Relaxed structures from a DFT study of an N vacancy near the interface of pseudomorphic Al0.5Ga0.5N on GaN(0001)

They can include metastable forms and reference structures, such as a clean host or a free molecule. Learned potentials proposed many of the starting structures, and made any amorphous part.

A periodic cell (Al80Ga240N319, charge +2, net moment 1 μB), relaxed in HSE06:
639
Lattice="12.7344 11.0283 0 -12.7344 11.0283 0 0 0 25.6158" pbc="T T T"
N -0.001 1.831 0.724
N -4.781 4.595 0.679
N -1.599 4.599 0.723
N 1.589 4.594 0.705
N 4.785 4.599 0.723
N -6.371 7.351 0.679
N -3.185 7.355 0.724
N -0.01 7.358 0.678
N 3.192 7.36 0.723
N 6.367 7.353 0.679
N -11.141 10.108 0.724
N -7.962 10.106 0.679
N -4.775 10.111 0.724
N -1.597 10.111 0.68
N 1.593 10.112 0.725
N 4.775 10.111 0.68
N 7.961 10.111 0.724
N 11.14 10.106 0.68
N -9.552 12.857 0.678
N -6.366 12.867 0.725
N -3.187 12.866 0.679
N 0.001 12.868 0.724
N 3.181 12.866 0.679
N 6.369 12.869 0.724
N 9.548 12.865 0.68
N -4.775 15.623 0.679
N -1.589 15.625 0.723
N 1.589 15.622 0.679
N 4.775 15.625 0.723
N -3.181 18.381 0.723
N -0.002 18.379 0.679
N 3.184 18.381 0.723
Ga -3.201 3.671 1.324
Ga -0.022 3.664 1.295
Ga 3.204 3.659 1.279
Ga -4.785 6.431 1.326
Ga -1.596 6.441 1.335
Ga 4.788 6.441 1.334
Ga 1.586 6.461 1.279
Ga -9.546 9.188 1.34
Ga -6.372 9.185 1.327
Ga -3.182 9.196 1.34
Ga -0.009 9.2 1.324
Ga 3.191 9.206 1.338
Ga 6.364 9.191 1.326
Ga 9.554 9.191 1.34
Ga -11.139 11.94 1.335
Ga -7.956 11.936 1.324
Ga -4.768 11.949 1.34
Ga -1.597 11.949 1.327
Ga 4.77 11.949 1.327
Ga 7.96 11.949 1.34
Ga 11.129 11.936 1.324
Ga 1.596 11.956 1.341
Ga -6.351 14.705 1.337
Ga -3.184 14.702 1.327
Ga 0.005 14.709 1.342
Ga 3.177 14.703 1.328
Ga 6.367 14.708 1.341
Ga -4.777 17.46 1.326
Ga -1.586 17.463 1.341
Ga 1.586 17.457 1.328
Ga 4.778 17.463 1.342
Ga -0.006 20.211 1.327
N -3.187 3.675 3.293
N -0.011 3.671 3.303
N 3.195 3.668 3.293
N -4.778 6.433 3.292
N -1.591 6.435 3.301
N 1.59 6.449 3.293
N 4.777 6.435 3.301
N -9.55 9.191 3.3
N -6.369 9.189 3.292
N -3.183 9.192 3.3
N -0.003 9.191 3.293
N 3.185 9.193 3.301
N 6.365 9.19 3.292
N 9.551 9.191 3.3
N -11.141 11.948 3.301
N -7.961 11.946 3.293
N -4.774 11.949 3.3
N -1.595 11.947 3.292
N 1.593 11.949 3.301
N 4.773 11.948 3.292
N 7.96 11.949 3.3
N 11.139 11.947 3.293
N -6.365 14.705 3.301
N -3.185 14.703 3.291
N 0.001 14.705 3.3
N 3.181 14.703 3.292
N 6.367 14.706 3.3
N -4.778 17.461 3.292
N -1.59 17.463 3.3
N 1.589 17.46 3.292
N 4.776 17.463 3.3
N -0.002 20.217 3.292
Ga 1.593 4.597 3.62
Ga -0.003 1.817 3.912
Ga -4.784 4.598 3.925
Ga -1.612 4.604 3.913
Ga 4.793 4.604 3.912
Ga -6.371 7.352 3.928
Ga -3.195 7.357 3.924
Ga -0.017 7.366 3.916
Ga 3.199 7.365 3.912
Ga 6.377 7.358 3.927
Ga -11.144 10.098 3.924
Ga -7.958 10.102 3.925
Ga -4.779 10.109 3.925
Ga -1.597 10.117 3.925
Ga 1.59 10.116 3.923
Ga 4.781 10.117 3.925
Ga 7.959 10.109 3.925
Ga 11.142 10.102 3.925
Ga -9.549 12.847 3.916
Ga -6.364 12.863 3.923
Ga -3.182 12.869 3.928
Ga -0.002 12.869 3.926
Ga 3.184 12.87 3.929
Ga 6.364 12.867 3.925
Ga 9.546 12.864 3.926
Ga -4.767 15.626 3.925
Ga -1.591 15.623 3.926
Ga 1.592 15.624 3.929
Ga 4.771 15.623 3.926
Ga -3.182 18.379 3.925
Ga 0.001 18.377 3.929
Ga 3.181 18.376 3.926
N 0.007 1.837 5.881
N -4.779 4.599 5.886
N -1.59 4.603 5.881
N 4.77 4.604 5.88
N -0.006 7.345 5.882
N 3.187 7.345 5.88
N -6.369 7.352 5.888
N -3.183 7.351 5.886
N 6.364 7.351 5.888
N -11.144 10.113 5.887
N -7.963 10.106 5.886
N -4.779 10.109 5.886
N -1.598 10.11 5.886
N 1.59 10.105 5.887
N 4.78 10.11 5.886
N 7.96 10.109 5.886
N 11.145 10.105 5.886
N -9.561 12.866 5.882
N -6.372 12.868 5.887
N -3.187 12.868 5.888
N -0.002 12.865 5.887
N 3.184 12.865 5.889
N 6.368 12.867 5.886
N 9.554 12.868 5.889
N -4.774 15.628 5.886
N -1.592 15.624 5.886
N 1.591 15.623 5.888
N 4.773 15.624 5.886
N -3.184 18.38 5.886
N 0 18.381 5.888
N 3.181 18.38 5.887
Ga -3.219 3.67 6.528
Ga -4.782 6.437 6.525
Ga -1.609 6.442 6.538
Ga 4.789 6.442 6.537
Ga -9.554 9.182 6.525
Ga -6.366 9.186 6.524
Ga -3.191 9.193 6.525
Ga -0.012 9.224 6.528
Ga 3.193 9.223 6.527
Ga 6.372 9.193 6.525
Ga 9.548 9.185 6.524
Ga -11.144 11.929 6.538
Ga -7.938 11.921 6.528
Ga -4.772 11.945 6.524
Ga 7.952 11.944 6.524
Ga 11.12 11.921 6.528
Ga -1.594 11.954 6.524
Ga 1.59 11.955 6.524
Ga 4.776 11.954 6.524
Ga -6.334 14.698 6.527
Ga -3.177 14.705 6.524
Ga 0 14.705 6.523
Ga 3.181 14.706 6.523
Ga 6.358 14.705 6.523
Ga -4.77 17.465 6.525
Ga -1.591 17.46 6.523
Ga 1.591 17.459 6.523
Ga 4.772 17.46 6.523
Ga 0.001 20.211 6.525
Ga -0.171 3.579 6.595
Ga 3.35 3.581 6.593
Ga 1.591 6.626 6.593
N -3.181 3.678 8.477
N -0.002 3.677 8.486
N 3.182 3.677 8.483
N -4.776 6.434 8.479
N -1.594 6.433 8.485
N 1.59 6.433 8.483
N 4.774 6.433 8.485
N -9.552 9.191 8.482
N -6.369 9.191 8.479
N -3.186 9.19 8.481
N -0.001 9.187 8.477
N 3.182 9.186 8.479
N 6.367 9.191 8.479
N 9.55 9.191 8.481
N -11.144 11.948 8.485
N -4.779 11.948 8.481
N -1.594 11.946 8.479
N 1.59 11.944 8.481
N 4.775 11.946 8.479
N 7.96 11.948 8.481
N 11.145 11.95 8.478
N -7.964 11.95 8.477
N -6.373 14.706 8.48
N -3.186 14.704 8.479
N -0.002 14.703 8.481
N 3.183 14.703 8.479
N 6.367 14.704 8.481
N -4.777 17.462 8.479
N -1.594 17.461 8.481
N 1.591 17.461 8.479
N 4.774 17.461 8.481
N -0.001 20.219 8.48
Ga -0.002 1.814 9.142
Ga -4.783 4.598 9.12
Ga -1.615 4.607 9.142
Ga 1.591 4.596 9.126
Ga 4.793 4.607 9.141
Ga -6.371 7.352 9.118
Ga -3.196 7.357 9.125
Ga -0.021 7.365 9.138
Ga 3.202 7.363 9.141
Ga 6.377 7.359 9.122
Ga -11.145 10.097 9.125
Ga -7.959 10.104 9.12
Ga -4.78 10.11 9.121
Ga -1.597 10.114 9.12
Ga 1.589 10.113 9.124
Ga 4.78 10.114 9.12
Ga 7.959 10.11 9.121
Ga 11.142 10.104 9.12
Ga -9.552 12.844 9.139
Ga -6.367 12.864 9.124
Ga -3.184 12.868 9.118
Ga -0.003 12.867 9.12
Ga 3.183 12.868 9.117
Ga 6.364 12.866 9.12
Ga 9.547 12.865 9.122
Ga -4.769 15.626 9.12
Ga -1.592 15.623 9.119
Ga 1.591 15.623 9.116
Ga 4.771 15.623 9.119
Ga -3.183 18.379 9.121
Ga 0 18.377 9.117
Ga 3.181 18.376 9.12
N -0.003 1.838 11.082
N -4.773 4.596 11.071
N -1.594 4.594 11.082
N 1.592 4.596 11.063
N 4.769 4.594 11.082
N 3.179 7.349 11.081
N -6.366 7.354 11.071
N -3.186 7.35 11.078
N 0.001 7.351 11.076
N 6.367 7.353 11.072
N -11.147 10.11 11.078
N -7.959 10.113 11.071
N -4.779 10.108 11.077
N -1.59 10.109 11.071
N 1.588 10.105 11.077
N 4.775 10.109 11.071
N 7.955 10.108 11.077
N 11.143 10.112 11.071
N -9.551 12.87 11.076
N -6.373 12.866 11.077
N -3.184 12.867 11.071
N -0.004 12.863 11.076
N 3.184 12.866 11.07
N 6.364 12.864 11.076
N 9.553 12.868 11.071
N -4.777 15.624 11.071
N -1.597 15.622 11.076
N 1.592 15.624 11.07
N 4.772 15.622 11.076
N -3.188 18.379 11.076
N 0 18.383 11.071
N 3.18 18.38 11.076
Ga -3.192 3.673 11.725
Ga -0.001 3.677 11.718
Ga 3.18 3.675 11.729
Ga -4.781 6.432 11.721
Ga -1.596 6.437 11.718
Ga 1.588 6.433 11.729
Ga 4.78 6.437 11.718
Ga -9.55 9.189 11.71
Ga -6.371 9.188 11.72
Ga -3.184 9.193 11.71
Ga -0.004 9.194 11.725
Ga 3.184 9.196 11.714
Ga 6.364 9.19 11.721
Ga 9.55 9.191 11.709
Ga -11.142 11.944 11.718
Ga -7.959 11.944 11.725
Ga -4.774 11.948 11.709
Ga -1.595 11.947 11.719
Ga 4.771 11.947 11.719
Ga 7.958 11.948 11.709
Ga 11.135 11.943 11.725
Ga 1.592 11.95 11.708
Ga -6.363 14.703 11.714
Ga -3.186 14.703 11.719
Ga 0.001 14.705 11.707
Ga 3.179 14.703 11.717
Ga 6.366 14.705 11.708
Ga -4.777 17.46 11.721
Ga -1.591 17.462 11.707
Ga 1.588 17.459 11.718
Ga 4.775 17.462 11.707
Ga -0.005 20.215 11.721
N -3.214 3.659 13.685
N 0.031 3.695 13.662
N 3.151 3.66 13.685
N -4.806 6.416 13.684
N 1.56 6.414 13.685
N -1.562 6.451 13.663
N 4.804 6.451 13.663
N -9.522 9.209 13.66
N -6.399 9.174 13.683
N -3.154 9.208 13.66
N -0.031 9.172 13.685
N 3.213 9.207 13.661
N 6.336 9.173 13.684
N 9.581 9.209 13.659
N -7.991 11.931 13.685
N -1.624 11.929 13.682
N 4.744 11.929 13.683
N 11.112 11.931 13.685
N -11.113 11.966 13.663
N -4.747 11.965 13.659
N 1.621 11.964 13.659
N 7.989 11.965 13.659
N -6.339 14.723 13.661
N -3.216 14.687 13.682
N 0.029 14.722 13.658
N 3.153 14.686 13.682
N 6.398 14.722 13.659
N -4.807 17.444 13.684
N 1.56 17.444 13.682
N -1.563 17.479 13.659
N 4.805 17.479 13.659
N -0.031 20.202 13.684
Ga 0.001 1.839 14.287
Al -4.779 4.595 14.27
Ga -1.591 4.597 14.287
Al 1.589 4.595 14.276
Ga 4.778 4.597 14.287
Al -6.371 7.352 14.268
Ga -3.184 7.355 14.285
Al -0.003 7.352 14.273
Ga 3.186 7.355 14.287
Al 6.366 7.353 14.271
Ga -11.141 10.109 14.285
Al -7.962 10.108 14.27
Ga -4.775 10.111 14.282
Al -1.595 10.109 14.27
Ga 1.593 10.112 14.284
Al 4.774 10.109 14.27
Ga 7.961 10.111 14.282
Al 11.14 10.108 14.27
Al -9.553 12.865 14.273
Ga -6.365 12.868 14.285
Al -3.186 12.866 14.268
Ga 0.001 12.868 14.281
Al 3.181 12.866 14.267
Ga 6.368 12.868 14.282
Al 9.547 12.865 14.271
Al -4.777 15.623 14.27
Ga -1.59 15.625 14.28
Al 1.589 15.622 14.266
Ga 4.776 15.625 14.28
Ga -3.181 18.382 14.282
Al -0.002 18.379 14.267
Ga 3.185 18.381 14.281
N 0.028 1.856 16.24
N -4.808 4.577 16.163
N -1.563 4.612 16.24
N 1.558 4.577 16.167
N 4.802 4.612 16.24
N -6.4 7.334 16.162
N -0.033 7.333 16.165
N 6.333 7.333 16.164
N -3.155 7.369 16.239
N 3.211 7.368 16.24
N -11.115 10.127 16.239
N -7.993 10.092 16.163
N -4.748 10.126 16.238
N -1.625 10.09 16.163
N 1.619 10.125 16.239
N 4.742 10.09 16.163
N 7.986 10.126 16.238
N 11.109 10.092 16.163
N -9.584 12.849 16.165
N -3.217 12.848 16.162
N 3.15 12.847 16.161
N 9.518 12.848 16.164
N -6.34 12.883 16.239
N 0.028 12.883 16.236
N 6.395 12.883 16.237
N -4.81 15.605 16.163
N -1.564 15.64 16.236
N 1.558 15.605 16.161
N 4.803 15.64 16.236
N -3.156 18.397 16.237
N -0.034 18.362 16.161
N 3.211 18.398 16.237
Ga -3.195 3.671 16.809
Al 0.004 3.679 16.809
Ga 3.174 3.671 16.813
Ga -4.787 6.428 16.808
Al -1.588 6.437 16.807
Ga 1.581 6.428 16.813
Al 4.78 6.437 16.806
Al -9.546 9.193 16.804
Ga -6.377 9.185 16.808
Al -3.179 9.194 16.804
Ga -0.011 9.186 16.809
Al 3.188 9.194 16.805
Ga 6.357 9.186 16.808
Al 9.555 9.193 16.803
Ga -7.969 11.942 16.81
Ga -1.602 11.943 16.807
Ga 4.765 11.943 16.807
Ga 11.132 11.942 16.809
Al -11.138 11.95 16.807
Al -4.77 11.95 16.804
Al 1.596 11.951 16.803
Al 7.962 11.95 16.804
Al -6.362 14.708 16.805
Ga -3.193 14.699 16.807
Al 0.004 14.708 16.802
Ga 3.173 14.699 16.806
Al 6.371 14.708 16.803
Ga -4.785 17.456 16.808
Al -1.587 17.464 16.802
Ga 1.582 17.456 16.806
Al 4.779 17.464 16.802
Ga -0.01 20.212 16.808
N 0.034 3.697 18.702
N -1.558 6.453 18.7
N 4.808 6.453 18.7
N -9.518 9.21 18.697
N -3.151 9.21 18.698
N 3.217 9.21 18.699
N 9.584 9.21 18.697
N -11.109 11.968 18.7
N -4.742 11.967 18.697
N 1.625 11.967 18.697
N 7.992 11.967 18.697
N -6.335 14.725 18.699
N 0.033 14.724 18.695
N 6.401 14.724 18.697
N -1.559 17.481 18.696
N 4.809 17.481 18.696
N -3.216 3.659 18.768
N 3.151 3.659 18.771
N -4.808 6.415 18.766
N 1.559 6.415 18.771
N -6.4 9.172 18.766
N -0.032 9.172 18.768
N 6.335 9.172 18.766
N -7.992 11.93 18.768
N -1.624 11.929 18.765
N 4.743 11.929 18.765
N 11.111 11.93 18.768
N -3.216 14.686 18.765
N 3.151 14.686 18.764
N -4.808 17.444 18.766
N 1.559 17.443 18.765
N -0.032 20.201 18.766
Ga 0.007 1.843 19.337
Al -4.783 4.592 19.334
Ga -1.585 4.6 19.337
Al 1.585 4.592 19.339
Ga 4.784 4.6 19.337
Al -6.374 7.349 19.333
Al 6.362 7.35 19.334
Ga -3.178 7.358 19.334
Al -0.007 7.35 19.337
Ga 3.191 7.358 19.337
Ga -11.135 10.113 19.334
Al -7.966 10.105 19.334
Ga -4.769 10.114 19.334
Al -1.599 10.107 19.334
Ga 1.599 10.116 19.334
Al 4.769 10.107 19.334
Ga 7.967 10.114 19.334
Al 11.136 10.105 19.334
Al -9.557 12.863 19.337
Ga -6.359 12.871 19.335
Al -3.19 12.864 19.333
Ga 0.007 12.872 19.334
Al 3.177 12.864 19.333
Ga 6.374 12.872 19.334
Al 9.544 12.863 19.334
Al -4.781 15.621 19.334
Ga -1.584 15.628 19.333
Al 1.585 15.62 19.332
Ga 4.782 15.628 19.333
Ga -3.175 18.385 19.334
Al -0.006 18.377 19.333
Ga 3.191 18.384 19.334
N -4.811 4.575 21.227
N 1.556 4.575 21.235
N -6.403 7.332 21.227
N -0.035 7.333 21.232
N 6.332 7.333 21.228
N -7.994 10.089 21.227
N -1.628 10.09 21.228
N 4.74 10.09 21.228
N 11.107 10.089 21.228
N -9.586 12.847 21.232
N -3.219 12.847 21.227
N 3.148 12.847 21.227
N 9.515 12.846 21.228
N -4.811 15.604 21.227
N 1.556 15.604 21.226
N -0.035 18.36 21.226
N 0.029 1.856 21.301
N -1.562 4.613 21.302
N 4.805 4.613 21.302
N -3.155 7.37 21.297
N 3.213 7.37 21.302
N -11.113 10.127 21.297
N -4.746 10.127 21.297
N 1.621 10.128 21.297
N 7.989 10.127 21.297
N -6.337 12.884 21.297
N 0.03 12.884 21.296
N 6.397 12.884 21.296
N -1.562 15.641 21.296
N 4.805 15.641 21.296
N -3.154 18.398 21.296
N 3.213 18.398 21.296
Ga -3.197 3.67 21.86
Al 0.004 3.679 21.866
Ga 3.174 3.67 21.863
Ga -4.788 6.428 21.86
Al -1.59 6.438 21.862
Ga 1.581 6.429 21.863
Al 4.782 6.438 21.862
Al -9.546 9.192 21.862
Ga -6.377 9.184 21.861
Al -3.18 9.195 21.863
Ga -0.011 9.188 21.86
Al 3.189 9.197 21.862
Ga 6.357 9.186 21.86
Al 9.555 9.193 21.863
Al -11.138 11.948 21.862
Ga -7.967 11.94 21.86
Ga -1.602 11.943 21.861
Ga 4.764 11.944 21.861
Ga 11.13 11.94 21.86
Al -4.77 11.95 21.863
Al 1.596 11.953 21.863
Al 7.962 11.95 21.863
Al -6.36 14.707 21.862
Ga -3.193 14.699 21.861
Al 0.005 14.708 21.863
Ga 3.173 14.7 21.861
Al 6.37 14.708 21.863
Ga -4.784 17.456 21.86
Al -1.587 17.464 21.863
Ga 1.581 17.455 21.861
Al 4.779 17.464 21.863
Ga -0.011 20.211 21.86
N -3.22 3.657 23.823
N 0.034 3.697 23.771
N 3.15 3.657 23.834
N -4.81 6.414 23.823
N 1.558 6.415 23.833
N -1.559 6.455 23.762
N 4.812 6.455 23.762
N -9.516 9.21 23.76
N -6.401 9.171 23.823
N -3.15 9.212 23.761
N -0.035 9.174 23.823
N 3.219 9.213 23.761
N 6.333 9.172 23.823
N 9.585 9.21 23.76
N -7.992 11.926 23.823
N -1.626 11.929 23.822
N 4.741 11.929 23.822
N 11.107 11.927 23.823
N -11.108 11.966 23.762
N -4.741 11.968 23.761
N 1.626 11.968 23.76
N 7.993 11.968 23.76
N -6.33 14.724 23.761
N -3.217 14.685 23.822
N 0.035 14.725 23.759
N 3.149 14.685 23.822
N 6.401 14.725 23.76
N -4.809 17.442 23.823
N 1.557 17.442 23.822
N -1.557 17.482 23.76
N 4.81 17.482 23.76
N -0.034 20.199 23.822
Ga 0.003 1.833 24.375
Al -4.783 4.594 24.392
Ga -1.596 4.601 24.375
Al 1.588 4.594 24.391
Ga 4.788 4.601 24.375
Al -6.373 7.35 24.392
Ga -3.184 7.358 24.382
Al -0.009 7.357 24.385
Ga 3.194 7.362 24.375
Al 6.368 7.353 24.391
Ga -11.138 10.107 24.382
Al -7.963 10.104 24.392
Ga -4.772 10.113 24.383
Al -1.598 10.111 24.392
Ga 1.596 10.117 24.382
Al 4.774 10.111 24.392
Ga 7.965 10.113 24.383
Al 11.138 10.104 24.392
Al -9.553 12.857 24.385
Ga -6.36 12.868 24.382
Al -3.187 12.866 24.393
Ga 0.005 12.871 24.384
Al 3.179 12.866 24.393
Ga 6.371 12.871 24.383
Al 9.544 12.864 24.391
Al -4.775 15.623 24.392
Ga -1.586 15.627 24.384
Al 1.588 15.622 24.393
Ga 4.778 15.627 24.384
Ga -3.177 18.383 24.383
Al -0.004 18.377 24.393
Ga 3.188 18.381 24.384
